Relaxed structures: F-43m GaP(110) on R-3 BiI3(01-12)

6 cells of GaP(110) on 2 of BiI3(01-12), with [1-10] along [2-1-10]; the film is strained by +0.9% and −1.7% in the plane and +0.1% along its normal. The learned potential PET-MAD placed the film on the substrate, for up to three pairs of terminations. DFT then relaxed up to 6 Å on each side of the interface, with the rest of the substrate held and the rest of the film rigid, and the same atoms of each slab alone.

The interface (16 Bi, 60 Ga, 48 I and 60 P atoms), relaxed in r2SCAN+rVV10:
184
Lattice="7.5586 0 0 0 16.4428 0 0 0 53.76" pbc="T T F"
I 2.525 1.09 6.845
I 2.525 9.312 6.845
I 1.182 5.063 6.907
I 1.182 13.285 6.907
Bi 0.171 7.525 7.915
Bi 0.171 15.746 7.915
I 6.288 2.27 8.63
I 6.288 10.491 8.63
I 5.057 6.265 8.779
I 5.057 14.486 8.779
Bi 3.922 0.82 9.582
Bi 3.922 9.041 9.582
I 2.535 3.412 10.519
I 2.535 11.634 10.519
I 1.255 7.405 10.613
I 1.255 15.626 10.613
I 5.023 0.389 12.447
I 6.306 4.607 12.386
I 5.023 8.61 12.447
I 6.306 12.829 12.386
Bi 3.779 3.075 13.319
Bi 3.779 11.297 13.319
I 2.496 5.751 14.211
I 2.496 13.972 14.211
I 1.283 1.54 14.286
I 1.283 9.762 14.286
Bi 0 4.216 15.179
Bi 0 12.437 15.179
I 5.032 2.684 16.112
I 6.315 6.902 16.05
I 5.032 10.905 16.112
I 6.315 15.124 16.05
I 2.527 8.082 17.933
I 2.527 16.303 17.933
I 1.244 3.863 17.995
I 1.244 12.085 17.995
Bi 0 6.55 18.866
Bi 0 14.771 18.866
I 6.276 1.004 19.759
I 5.062 5.015 19.834
I 6.276 9.225 19.759
I 5.062 13.236 19.834
Bi 3.779 7.69 20.727
Bi 3.779 15.912 20.727
I 2.535 2.156 21.598
I 2.535 10.377 21.598
I 1.252 6.159 21.659
I 1.252 14.38 21.659
I 6.507 11.608 23.329
I 5.073 7.37 23.517
I 5.009 15.619 23.457
I 6.041 3.318 23.636
Bi 4.128 10.26 24.23
Bi 3.563 1.745 24.394
I 1.033 0.195 25.21
I 2.903 12.852 25.251
I 1.718 8.56 25.742
I 2.057 4.223 25.77
Bi 7.154 2.692 26.619
Bi 0.775 11.154 26.679
I 4.918 0.295 26.919
I 5.558 5.165 27.178
I 5.39 10.186 27.336
I 7.515 14.315 27.681
P 3.486 7.718 29.247
P 3.42 13.236 29.183
P 3.378 2.376 29.304
P 7.301 7.742 29.271
P 7.245 2.142 29.385
Ga 1.719 11.612 29.35
Ga 5.168 11.827 29.594
Ga 5.205 1.02 29.663
Ga 5.403 6.476 29.661
P 7.275 12.9 29.679
Ga 1.647 1.024 29.875
Ga 1.61 6.583 29.854
Ga 7.224 3.538 31.345
Ga 3.474 8.884 31.295
Ga 7.283 8.94 31.277
P 1.618 10.317 31.329
Ga 3.453 14.302 31.258
P 5.284 15.806 31.32
Ga 3.434 3.488 31.365
P 1.565 4.871 31.411
P 5.327 4.869 31.365
P 5.354 10.3 31.362
Ga 7.198 14.474 31.424
P 1.59 15.755 31.395
P 7.23 2.112 33.249
Ga 1.572 0.736 33.306
Ga 5.334 0.721 33.275
P 3.457 2.119 33.287
Ga 1.555 6.248 33.328
Ga 5.356 6.222 33.3
P 3.464 7.598 33.286
P 7.231 7.628 33.271
Ga 1.587 11.672 33.255
Ga 5.337 11.671 33.281
P 3.463 13.074 33.276
P 7.235 13.059 33.3
Ga 3.456 3.466 35.207
Ga 7.235 3.466 35.207
P 1.567 4.849 35.208
P 5.347 4.849 35.208
Ga 3.456 8.947 35.207
Ga 7.235 8.947 35.207
P 1.567 10.33 35.208
P 5.347 10.33 35.208
Ga 3.456 14.428 35.207
Ga 7.235 14.428 35.207
P 1.567 15.81 35.208
P 5.347 15.81 35.208
Ga 1.566 0.725 37.131
Ga 5.346 0.725 37.131
P 3.457 2.108 37.131
P 7.236 2.108 37.131
Ga 1.566 6.206 37.131
Ga 5.346 6.206 37.131
P 3.457 7.589 37.131
P 7.236 7.589 37.131
Ga 1.566 11.687 37.131
Ga 5.346 11.687 37.131
P 3.457 13.07 37.131
P 7.236 13.07 37.131
Ga 3.456 3.466 39.054
Ga 7.235 3.466 39.054
P 1.567 4.849 39.054
P 5.347 4.849 39.054
Ga 3.456 8.947 39.054
Ga 7.235 8.947 39.054
P 1.567 10.33 39.054
P 5.347 10.33 39.054
Ga 3.456 14.428 39.054
Ga 7.235 14.428 39.054
P 1.567 15.81 39.054
P 5.347 15.81 39.054
Ga 1.566 0.725 40.977
Ga 5.346 0.725 40.977
P 3.457 2.108 40.978
P 7.236 2.108 40.978
Ga 1.566 6.206 40.977
Ga 5.346 6.206 40.977
P 3.457 7.589 40.978
P 7.236 7.589 40.978
Ga 1.566 11.687 40.977
Ga 5.346 11.687 40.977
P 3.457 13.07 40.978
P 7.236 13.07 40.978
Ga 3.46 3.483 42.874
Ga 7.24 3.483 42.874
P 1.57 4.874 42.915
P 5.35 4.874 42.915
Ga 3.46 8.964 42.874
Ga 7.24 8.964 42.874
P 1.57 10.355 42.915
P 5.35 10.355 42.915
Ga 3.46 14.445 42.874
Ga 7.24 14.445 42.874
P 1.57 15.836 42.915
P 5.35 15.836 42.915
P 3.463 2.11 44.803
P 7.242 2.11 44.803
P 3.463 7.591 44.803
P 7.242 7.591 44.803
P 3.463 13.072 44.803
P 7.242 13.072 44.803
Ga 1.574 0.729 44.893
Ga 5.353 0.729 44.893
Ga 1.574 6.21 44.893
Ga 5.353 6.21 44.893
Ga 1.574 11.69 44.893
Ga 5.353 11.69 44.893
Ga 3.458 3.853 46.332
Ga 7.237 3.853 46.332
Ga 3.458 9.334 46.332
Ga 7.237 9.334 46.332
Ga 3.458 14.815 46.332
Ga 7.237 14.815 46.332
P 1.57 5.007 46.941
P 5.349 5.007 46.941
P 1.57 10.488 46.941
P 5.349 10.488 46.941
P 1.57 15.969 46.941
P 5.349 15.969 46.941

The strained slab of F-43m GaP(110) alone (60 Ga and 60 P atoms), relaxed in r2SCAN+rVV10:
120
Lattice="7.5586 0 0 0 16.4428 0 0 0 30.72" pbc="T T F"
P 3.454 2.277 6.511
P 7.233 2.277 6.511
P 3.455 7.756 6.512
P 7.233 7.756 6.512
P 3.454 13.239 6.511
P 7.234 13.239 6.511
Ga 1.564 1.123 7.122
Ga 5.343 1.123 7.122
Ga 1.564 6.602 7.121
Ga 5.343 6.602 7.12
Ga 1.564 12.084 7.123
Ga 5.343 12.084 7.122
Ga 3.458 3.479 8.561
Ga 7.237 3.479 8.561
Ga 3.458 8.96 8.562
Ga 7.237 8.96 8.562
Ga 3.458 14.441 8.562
Ga 7.237 14.441 8.562
P 1.568 4.862 8.652
P 5.347 4.862 8.651
P 1.568 10.342 8.652
P 5.347 10.342 8.652
P 1.568 15.823 8.652
P 5.347 15.823 8.652
P 3.454 2.142 10.539
P 7.233 2.142 10.539
P 3.454 7.623 10.54
P 7.233 7.623 10.54
P 3.454 13.104 10.54
P 7.233 13.104 10.54
Ga 1.565 0.754 10.58
Ga 5.344 0.754 10.58
Ga 1.565 6.234 10.58
Ga 5.344 6.234 10.58
Ga 1.565 11.716 10.58
Ga 5.344 11.716 10.58
Ga 3.45 3.477 12.476
Ga 7.23 3.477 12.476
P 1.562 4.859 12.476
P 5.341 4.859 12.476
Ga 3.45 8.958 12.476
Ga 7.23 8.958 12.476
P 1.562 10.34 12.476
P 5.341 10.34 12.476
Ga 3.45 14.438 12.476
Ga 7.23 14.438 12.476
P 1.562 15.821 12.476
P 5.341 15.821 12.476
Ga 1.561 0.736 14.399
Ga 5.34 0.736 14.399
P 3.452 2.119 14.4
P 7.231 2.119 14.4
Ga 1.561 6.217 14.399
Ga 5.34 6.217 14.399
P 3.452 7.6 14.4
P 7.231 7.6 14.4
Ga 1.561 11.698 14.399
Ga 5.34 11.698 14.399
P 3.452 13.081 14.4
P 7.231 13.081 14.4
Ga 3.45 3.477 16.322
Ga 7.23 3.477 16.322
P 1.562 4.859 16.323
P 5.341 4.859 16.323
Ga 3.45 8.958 16.322
Ga 7.23 8.958 16.322
P 1.562 10.34 16.323
P 5.341 10.34 16.323
Ga 3.45 14.438 16.322
Ga 7.23 14.438 16.322
P 1.562 15.821 16.323
P 5.341 15.821 16.323
Ga 1.561 0.736 18.245
Ga 5.34 0.736 18.245
P 3.452 2.119 18.246
P 7.231 2.119 18.246
Ga 1.561 6.217 18.245
Ga 5.34 6.217 18.245
P 3.452 7.6 18.246
P 7.231 7.6 18.246
Ga 1.561 11.698 18.245
Ga 5.34 11.698 18.245
P 3.452 13.081 18.246
P 7.231 13.081 18.246
Ga 3.455 3.494 20.142
Ga 7.234 3.494 20.142
Ga 3.455 8.974 20.142
Ga 7.234 8.974 20.142
Ga 3.455 14.455 20.142
Ga 7.234 14.455 20.142
P 1.565 4.885 20.183
P 5.344 4.885 20.183
P 1.565 10.366 20.183
P 5.344 10.366 20.183
P 1.565 15.847 20.183
P 5.344 15.847 20.183
P 3.457 2.12 22.072
P 7.236 2.12 22.072
P 3.457 7.601 22.072
P 7.236 7.601 22.072
P 3.457 13.082 22.072
P 7.236 13.082 22.072
Ga 1.568 0.739 22.161
Ga 5.347 0.739 22.161
Ga 1.568 6.22 22.161
Ga 5.347 6.22 22.161
Ga 1.568 11.701 22.161
Ga 5.347 11.701 22.161
Ga 3.453 3.864 23.6
Ga 7.232 3.864 23.6
Ga 3.453 9.345 23.6
Ga 7.232 9.345 23.6
Ga 3.453 14.825 23.6
Ga 7.232 14.825 23.6
P 1.564 5.018 24.209
P 5.343 5.018 24.209
P 1.564 10.499 24.209
P 5.343 10.499 24.209
P 1.564 15.98 24.209
P 5.343 15.98 24.209

The interface (16 Bi, 60 Ga, 48 I and 60 P atoms), relaxed in r2SCAN+rVV10:
184
Lattice="7.5586 0 0 0 16.4428 0 0 0 56" pbc="T T F"
I 6.321 8.171 6.618
I 6.321 16.393 6.618
I 2.477 1.123 8.544
I 2.477 9.345 8.544
Bi 7.331 8.011 9.27
Bi 7.331 16.232 9.27
I 6.257 2.282 10.322
I 6.257 10.503 10.322
I 5.002 6.264 10.427
I 5.002 14.485 10.427
Bi 3.611 0.644 11.38
Bi 3.611 8.866 11.38
I 2.523 3.406 12.191
I 2.523 11.627 12.191
I 1.212 7.41 12.276
I 1.212 15.631 12.276
I 5.023 0.389 14.135
I 6.306 4.607 14.073
I 5.023 8.61 14.135
I 6.306 12.829 14.073
Bi 3.779 3.075 15.006
Bi 3.779 11.297 15.006
I 2.496 5.751 15.899
I 2.496 13.972 15.899
I 1.283 1.54 15.973
I 1.283 9.762 15.973
Bi 0 4.216 16.866
Bi 0 12.437 16.866
I 6.315 6.902 17.738
I 6.315 15.124 17.738
I 5.032 2.684 17.799
I 5.032 10.905 17.799
I 2.527 8.082 19.621
I 2.527 16.303 19.621
I 1.244 3.863 19.682
I 1.244 12.085 19.682
Bi 0 6.55 20.553
Bi 0 14.771 20.553
I 6.276 1.004 21.447
I 6.276 9.225 21.447
I 5.062 5.015 21.521
I 5.062 13.236 21.521
Bi 3.779 7.69 22.414
Bi 3.779 15.912 22.414
I 2.535 2.156 23.285
I 1.252 6.159 23.347
I 2.535 10.377 23.285
I 1.252 14.38 23.347
I 4.816 15.501 25.201
I 4.803 7.298 25.302
I 6.091 11.731 25.265
Bi 3.719 10.109 26.09
I 0.7 0.139 26.288
Bi 3.397 1.551 26.368
I 0.836 8.706 26.528
I 5.805 3.449 26.805
I 2.421 12.681 27.108
Bi 7.513 11.022 28.099
I 2.039 3.492 28.385
I 4.62 16.305 28.826
Bi 7.238 1.482 28.898
I 5.012 9.519 28.936
I 0.992 15.321 29.849
I 1.434 9.482 30.103
P 3.105 7.02 31.741
P 6.841 7.017 31.71
P 6.881 12.477 31.668
P 3.093 12.584 31.707
P 6.884 1.55 31.824
P 3.06 1.668 31.752
Ga 1.261 0.265 32.163
Ga 4.901 0.416 32.244
Ga 1.241 11.261 32.164
Ga 4.958 11.365 32.24
Ga 1.191 5.904 32.331
Ga 4.98 5.87 32.376
Ga 6.877 8.281 33.738
Ga 3.103 13.739 33.747
Ga 6.881 13.74 33.682
Ga 3.07 2.761 33.809
Ga 6.867 2.856 33.804
Ga 3.081 8.274 33.769
P 4.975 9.652 33.816
P 4.99 15.143 33.808
P 1.211 4.186 33.873
P 4.948 4.159 33.903
P 1.205 9.667 33.87
P 1.211 15.124 33.853
P 6.875 1.455 35.727
P 3.091 6.947 35.745
P 6.867 6.958 35.731
P 3.098 12.424 35.735
P 6.868 12.436 35.706
Ga 1.198 0.052 35.763
Ga 4.988 0.059 35.754
P 3.088 1.438 35.761
Ga 1.196 5.572 35.79
Ga 4.982 5.572 35.795
Ga 1.199 11.042 35.774
Ga 4.987 11.031 35.757
Ga 3.091 2.802 37.677
Ga 6.87 2.802 37.677
P 1.202 4.185 37.677
P 4.981 4.185 37.677
Ga 3.091 8.283 37.677
Ga 6.87 8.283 37.677
P 1.202 9.666 37.677
P 4.981 9.666 37.677
Ga 3.091 13.764 37.677
Ga 6.87 13.764 37.677
P 1.202 15.147 37.677
P 4.981 15.147 37.677
Ga 1.201 0.062 39.6
Ga 4.98 0.062 39.6
P 3.092 1.444 39.601
P 6.871 1.444 39.601
Ga 1.201 5.543 39.6
Ga 4.98 5.543 39.6
P 3.092 6.925 39.601
P 6.871 6.925 39.601
Ga 1.201 11.024 39.6
Ga 4.98 11.024 39.6
P 3.092 12.406 39.601
P 6.871 12.406 39.601
Ga 3.091 2.802 41.523
Ga 6.87 2.802 41.523
P 1.202 4.185 41.524
P 4.981 4.185 41.524
Ga 3.091 8.283 41.523
Ga 6.87 8.283 41.523
P 1.202 9.666 41.524
P 4.981 9.666 41.524
Ga 3.091 13.764 41.523
Ga 6.87 13.764 41.523
P 1.202 15.147 41.524
P 4.981 15.147 41.524
Ga 1.201 0.062 43.447
Ga 4.98 0.062 43.447
P 3.092 1.444 43.447
P 6.871 1.444 43.447
Ga 1.201 5.543 43.447
Ga 4.98 5.543 43.447
P 3.092 6.925 43.447
P 6.871 6.925 43.447
Ga 1.201 11.024 43.447
Ga 4.98 11.024 43.447
P 3.092 12.406 43.447
P 6.871 12.406 43.447
Ga 3.095 2.819 45.344
Ga 6.874 2.819 45.344
Ga 3.095 8.3 45.344
Ga 6.874 8.3 45.344
Ga 3.095 13.781 45.344
Ga 6.874 13.781 45.344
P 1.205 4.21 45.385
P 4.984 4.21 45.385
P 1.205 9.691 45.385
P 4.984 9.691 45.385
P 1.205 15.172 45.385
P 4.984 15.172 45.385
P 3.098 1.446 47.273
P 6.877 1.446 47.273
P 3.098 6.927 47.273
P 6.877 6.927 47.273
P 3.098 12.408 47.273
P 6.877 12.408 47.273
Ga 1.208 0.065 47.362
Ga 4.988 0.065 47.362
Ga 1.208 5.546 47.362
Ga 4.988 5.546 47.362
Ga 1.208 11.027 47.362
Ga 4.988 11.027 47.362
Ga 3.093 3.189 48.801
Ga 6.872 3.189 48.801
Ga 3.093 8.67 48.801
Ga 6.872 8.67 48.801
Ga 3.093 14.151 48.801
Ga 6.872 14.151 48.801
P 1.204 4.343 49.41
P 4.984 4.343 49.41
P 1.204 9.824 49.41
P 4.984 9.824 49.41
P 1.204 15.305 49.41
P 4.984 15.305 49.41
